Relaxed surfaces of YPt2Pb (P63/mmc)

Miller indices refer to the conventional cell with roughly a = 4.6 Å, c = 9.2 Å. A slab's termination, or an adsorbate's site, needn't be the most stable one. Unless it was free, the lattice is the bulk crystal's, which may come from another functional.

A (10-12) slab (6 Pb, 12 Pt and 6 Y atoms), relaxed in RPBE:
24
Lattice="4.7242 0 0 0 12.2728 0 0 0 24.3031" pbc="T T F"
Pt 2.362 3.171 8.175
Pb 0 6.599 8.626
Pb 2.362 0.517 8.707
Y 0 10.021 8.88
Pt 2.362 8.212 8.963
Pt 2.362 5.426 9.61
Y 0 3.165 9.769
Pt 0 0.281 10.444
Pt 2.362 10.515 10.511
Pt 0 5.767 11.632
Y 2.362 7.595 11.783
Pb 2.362 4.09 12.152
Pb 0 10.226 12.152
Y 2.362 0.585 12.52
Pt 0 2.412 12.671
Pt 2.362 9.937 13.792
Pt 0 7.898 13.86
Y 0 5.015 14.534
Pt 2.362 2.753 14.693
Pt 2.362 12.24 15.34
Y 0 10.431 15.423
Pb 2.362 7.663 15.596
Pb 0 1.581 15.678
Pt 2.362 5.009 16.128

A (10-12) slab with C added as an adsorbate (1 C, 12 Pb, 24 Pt and 12 Y atoms), relaxed in RPBE with the first 30 atoms held:
49
Lattice="9.4483 0 0 0 12.2728 0 0 0 24.3031" pbc="T T F"
Pt 2.362 3.171 6.925
Pt 7.086 3.171 6.925
Pb 0 6.599 7.376
Pb 4.724 6.599 7.376
Pb 2.362 0.517 7.457
Pb 7.086 0.517 7.457
Y 0 10.021 7.63
Y 4.724 10.021 7.63
Pt 2.362 8.212 7.713
Pt 7.086 8.212 7.713
Pt 2.362 5.426 8.36
Pt 7.086 5.426 8.36
Y 0 3.165 8.519
Y 4.724 3.165 8.519
Pt 0 0.281 9.194
Pt 4.724 0.281 9.194
Pt 2.362 10.515 9.261
Pt 7.086 10.515 9.261
Pt 0 5.767 10.382
Pt 4.724 5.767 10.382
Y 2.362 7.595 10.533
Y 7.086 7.595 10.533
Pb 2.362 4.09 10.902
Pb 7.086 4.09 10.902
Pb 0 10.226 10.902
Pb 4.724 10.226 10.902
Y 2.362 0.585 11.27
Y 7.086 0.585 11.27
Pt 0 2.412 11.421
Pt 4.724 2.412 11.421
Pt 2.362 10.041 12.354
Pt 7.086 9.822 12.537
Pt 4.769 7.817 12.597
Pt 9.404 7.817 12.597
Y 0.001 4.939 13.304
Y 4.724 4.939 13.304
Pt 2.363 2.707 13.422
Pt 7.085 2.712 13.414
Pt 7.085 12.158 14.084
Pb 2.363 7.562 14.194
Pt 2.364 12.247 14.226
Y 4.783 10.239 14.279
Y 9.39 10.24 14.279
Pb 4.731 1.491 14.417
Pb 9.442 1.49 14.41
Pb 7.087 7.622 14.476
C 2.362 10.255 14.454
Pt 2.363 4.915 14.925
Pt 7.088 4.953 14.897

A (10-12) slab with C added as an adsorbate (1 C, 12 Pb, 24 Pt and 12 Y atoms), relaxed in RPBE with the first 30 atoms held:
49
Lattice="9.4483 0 0 0 12.2728 0 0 0 24.3031" pbc="T T F"
Pt 2.362 3.171 6.925
Pt 7.086 3.171 6.925
Pb 0 6.599 7.376
Pb 4.724 6.599 7.376
Pb 2.362 0.517 7.457
Pb 7.086 0.517 7.457
Y 0 10.021 7.63
Y 4.724 10.021 7.63
Pt 2.362 8.212 7.713
Pt 7.086 8.212 7.713
Pt 2.362 5.426 8.36
Pt 7.086 5.426 8.36
Y 0 3.165 8.519
Y 4.724 3.165 8.519
Pt 0 0.281 9.194
Pt 4.724 0.281 9.194
Pt 2.362 10.515 9.261
Pt 7.086 10.515 9.261
Pt 0 5.767 10.382
Pt 4.724 5.767 10.382
Y 2.362 7.595 10.533
Y 7.086 7.595 10.533
Pb 2.362 4.09 10.902
Pb 7.086 4.09 10.902
Pb 0 10.226 10.902
Pb 4.724 10.226 10.902
Y 2.362 0.585 11.27
Y 7.086 0.585 11.27
Pt 0 2.412 11.421
Pt 4.724 2.412 11.421
Pt 2.339 9.949 12.57
Pt 7.109 9.949 12.57
Pt 4.724 7.836 12.737
Pt 0 7.92 12.653
Y 0 5.002 13.115
Y 4.724 4.907 13.228
Pt 2.627 2.906 13.533
Pt 6.821 2.906 13.533
Pt 2.483 0.059 14.051
Pt 6.965 0.059 14.051
Pb 0 1.602 14.164
Y 0 10.479 14.159
Y 4.724 10.474 14.153
Pb 2.326 7.563 14.385
Pb 7.122 7.563 14.385
Pb 4.724 1.783 15.118
Pt 1.687 4.678 15.305
Pt 7.761 4.678 15.305
C 0 5.006 15.984

A (10-12) slab with C added as an adsorbate (1 C, 12 Pb, 24 Pt and 12 Y atoms), relaxed in RPBE with the first 30 atoms held:
49
Lattice="9.4483 0 0 0 12.2728 0 0 0 24.3031" pbc="T T F"
Pt 2.362 3.171 6.925
Pt 7.086 3.171 6.925
Pb 0 6.599 7.376
Pb 4.724 6.599 7.376
Pb 2.362 0.517 7.457
Pb 7.086 0.517 7.457
Y 0 10.021 7.63
Y 4.724 10.021 7.63
Pt 2.362 8.212 7.713
Pt 7.086 8.212 7.713
Pt 2.362 5.426 8.36
Pt 7.086 5.426 8.36
Y 0 3.165 8.519
Y 4.724 3.165 8.519
Pt 0 0.281 9.194
Pt 4.724 0.281 9.194
Pt 2.362 10.515 9.261
Pt 7.086 10.515 9.261
Pt 0 5.767 10.382
Pt 4.724 5.767 10.382
Y 2.362 7.595 10.533
Y 7.086 7.595 10.533
Pb 2.362 4.09 10.902
Pb 7.086 4.09 10.902
Pb 0 10.226 10.902
Pb 4.724 10.226 10.902
Y 2.362 0.585 11.27
Y 7.086 0.585 11.27
Pt 0 2.412 11.421
Pt 4.724 2.412 11.421
Pt 4.701 7.857 12.611
Pt 9.438 7.851 12.575
Pt 2.32 9.818 12.625
Pt 7.087 9.956 12.57
Pt 6.789 2.704 13.34
Y 9.384 4.84 13.252
Y 4.765 4.91 13.264
C 2.362 4.675 13.551
Pt 0.011 1.162 13.783
Pt 2.27 2.741 13.805
Pt 2.446 12.253 14.021
Pt 6.928 0.001 14.178
Pb 2.323 7.184 14.17
Pb 7.098 7.497 14.179
Y 4.703 10.421 14.18
Y 9.399 10.618 14.152
Pb 4.574 1.605 15
Pt 7.184 4.874 15.019
Pb 7.986 2.171 15.936

A (10-12) slab with CH3 added as an adsorbate (1 C, 3 H, 12 Pb, 24 Pt and 12 Y atoms), relaxed in RPBE with the first 30 atoms held:
52
Lattice="9.4483 0 0 0 12.2728 0 0 0 24.3031" pbc="T T F"
Pt 2.362 3.171 6.925
Pt 7.086 3.171 6.925
Pb 0 6.599 7.376
Pb 4.724 6.599 7.376
Pb 2.362 0.517 7.457
Pb 7.086 0.517 7.457
Y 0 10.021 7.63
Y 4.724 10.021 7.63
Pt 2.362 8.212 7.713
Pt 7.086 8.212 7.713
Pt 2.362 5.426 8.36
Pt 7.086 5.426 8.36
Y 0 3.165 8.519
Y 4.724 3.165 8.519
Pt 0 0.281 9.194
Pt 4.724 0.281 9.194
Pt 2.362 10.515 9.261
Pt 7.086 10.515 9.261
Pt 0 5.767 10.382
Pt 4.724 5.767 10.382
Y 2.362 7.595 10.533
Y 7.086 7.595 10.533
Pb 2.362 4.09 10.902
Pb 7.086 4.09 10.902
Pb 0 10.226 10.902
Pb 4.724 10.226 10.902
Y 2.362 0.585 11.27
Y 7.086 0.585 11.27
Pt 0 2.412 11.421
Pt 4.724 2.412 11.421
Pt 7.084 9.926 12.539
Pt 2.363 10.001 12.488
Pt 0.012 7.884 12.625
Pt 4.712 7.886 12.624
Y 0.016 4.989 13.305
Y 4.71 4.993 13.308
Pt 2.346 2.815 13.44
Pt 7.093 2.761 13.431
Pt 7.088 12.23 14.092
Pt 2.355 12.268 14.087
Y 0.003 10.421 14.162
Y 4.719 10.421 14.162
Pb 7.086 7.641 14.333
Pb 2.362 7.656 14.328
Pb 4.724 1.576 14.382
Pb 9.441 1.583 14.429
Pt 7.088 4.998 14.895
Pt 2.38 4.937 15.06
C 2.419 5.656 17.02
H 3.275 6.313 17.233
H 1.487 6.179 17.284
H 2.506 4.746 17.638

A (10-12) slab with CH3 added as an adsorbate (1 C, 3 H, 12 Pb, 24 Pt and 12 Y atoms), relaxed in RPBE with the first 30 atoms held:
52
Lattice="9.4483 0 0 0 12.2728 0 0 0 24.3031" pbc="T T F"
Pt 2.362 3.171 6.925
Pt 7.086 3.171 6.925
Pb 0 6.599 7.376
Pb 4.724 6.599 7.376
Pb 2.362 0.517 7.457
Pb 7.086 0.517 7.457
Y 0 10.021 7.63
Y 4.724 10.021 7.63
Pt 2.362 8.212 7.713
Pt 7.086 8.212 7.713
Pt 2.362 5.426 8.36
Pt 7.086 5.426 8.36
Y 0 3.165 8.519
Y 4.724 3.165 8.519
Pt 0 0.281 9.194
Pt 4.724 0.281 9.194
Pt 2.362 10.515 9.261
Pt 7.086 10.515 9.261
Pt 0 5.767 10.382
Pt 4.724 5.767 10.382
Y 2.362 7.595 10.533
Y 7.086 7.595 10.533
Pb 2.362 4.09 10.902
Pb 7.086 4.09 10.902
Pb 0 10.226 10.902
Pb 4.724 10.226 10.902
Y 2.362 0.585 11.27
Y 7.086 0.585 11.27
Pt 0 2.412 11.421
Pt 4.724 2.412 11.421
Pt 2.366 9.965 12.489
Pt 4.743 7.9 12.615
Pt 9.429 7.899 12.622
Pt 7.081 9.905 12.566
Y 4.788 5.004 13.25
Y 9.393 4.991 13.253
Pt 2.311 2.535 13.447
Pt 7.12 2.77 13.426
Pt 7.102 12.22 14.081
Pb 2.361 7.54 14.198
Y 0.054 10.447 14.186
Y 4.669 10.438 14.192
Pb 4.76 1.57 14.387
Pb 7.088 7.682 14.393
Pt 2.348 12.231 14.486
Pb 9.394 1.602 14.589
Pt 2.374 4.873 14.717
Pt 7.085 5.017 14.905
C 2.381 10.875 16.158
H 3.216 10.141 16.273
H 1.503 10.206 16.33
H 2.428 11.512 17.055
